Relaxed structures: GaAs/Al0.6875Ga0.3125As0.75P0.25 on GaAs(001)

Each layer is strained to the substrate's lattice, and an alloy is one quasirandom cell.

A superlattice of the two layers (Al18As42Ga30P6), relaxed in r2SCAN:
96
Lattice="7.9917 0 0 0 7.9917 0 0 0 33.6577" pbc="T T T"
Ga 4.005 0.005 0.7
Ga 7.983 0.001 0.708
Ga 4.006 3.992 0.704
Ga 7.982 3.995 0.712
As 2 0.002 2.109
As 5.992 0.002 2.129
As 2 3.994 2.111
As 5.992 3.994 2.132
Ga 1.999 1.998 3.528
Ga 5.993 1.998 3.542
Ga 2 5.995 3.524
Ga 5.992 5.995 3.538
As 0.003 1.998 4.948
As 3.993 1.998 4.949
As 0.003 5.994 4.944
As 3.993 5.994 4.947
Ga 0.001 0 6.361
Ga 3.994 0 6.362
Ga 0.001 3.997 6.36
Ga 3.994 3.997 6.362
As 1.998 0 7.775
As 5.994 0 7.774
As 1.998 3.996 7.775
As 5.994 3.996 7.775
Ga 1.998 1.998 9.186
Ga 5.994 1.998 9.189
Ga 1.998 5.994 9.186
Ga 5.994 5.994 9.19
As 0.003 1.998 10.603
As 3.993 1.998 10.602
As 0.003 5.994 10.603
As 3.993 5.995 10.604
Ga 0.004 0 12.019
Ga 3.992 0.001 12.02
Ga 0.004 3.996 12.018
Ga 3.992 3.996 12.017
As 1.997 0.001 13.444
As 5.995 0 13.424
As 1.998 3.995 13.44
As 5.994 3.996 13.419
Ga 5.994 2.001 14.832
Ga 5.992 5.991 14.831
Ga 1.997 2 14.862
Ga 2 5.991 14.858
As 4.012 2 16.263
As 7.976 1.996 16.263
As 4.011 5.991 16.264
As 7.976 5.996 16.262
Al 4.043 0.001 17.669
Al 7.944 0 17.679
Al 4.04 3.995 17.676
Ga 7.948 3.997 17.675
As 2.001 0.002 19.034
P 5.989 0.001 19.042
P 5.991 3.994 19.043
As 2.001 3.994 19.056
Al 5.989 2 20.372
Al 5.992 5.991 20.367
Al 1.999 1.988 20.457
Al 1.997 6.004 20.45
As 4.019 1.986 21.84
As 7.965 1.985 21.821
As 4.018 6.007 21.823
As 7.966 6.005 21.82
Ga 4.003 4.005 23.235
Al 7.986 3.994 23.208
Al 7.941 0 23.256
Al 4.046 7.983 23.275
As 1.986 4.008 24.635
As 6.007 4.002 24.629
As 1.989 7.98 24.631
P 6.003 7.982 24.631
Ga 1.998 1.997 26.033
Ga 5.996 1.954 25.979
Ga 6.036 6.034 26.013
Al 1.955 5.997 26.072
As 4.021 1.989 27.419
As 7.97 1.988 27.418
As 4.017 6.002 27.413
P 7.969 6.004 27.412
Al 4.055 4.001 28.811
Ga 7.936 4.04 28.773
Al 7.944 7.945 28.795
Al 4.045 7.987 28.83
As 1.992 4.004 30.153
P 6.004 4.004 30.176
As 1.989 7.983 30.17
P 6.004 7.984 30.181
Al 6.007 2 31.495
Al 5.996 5.992 31.511
Al 1.986 2.001 31.561
Al 1.996 5.99 31.578
As 4.013 2.002 32.929
As 4.013 5.991 32.949
As 7.975 2 32.951
As 7.975 5.992 32.954
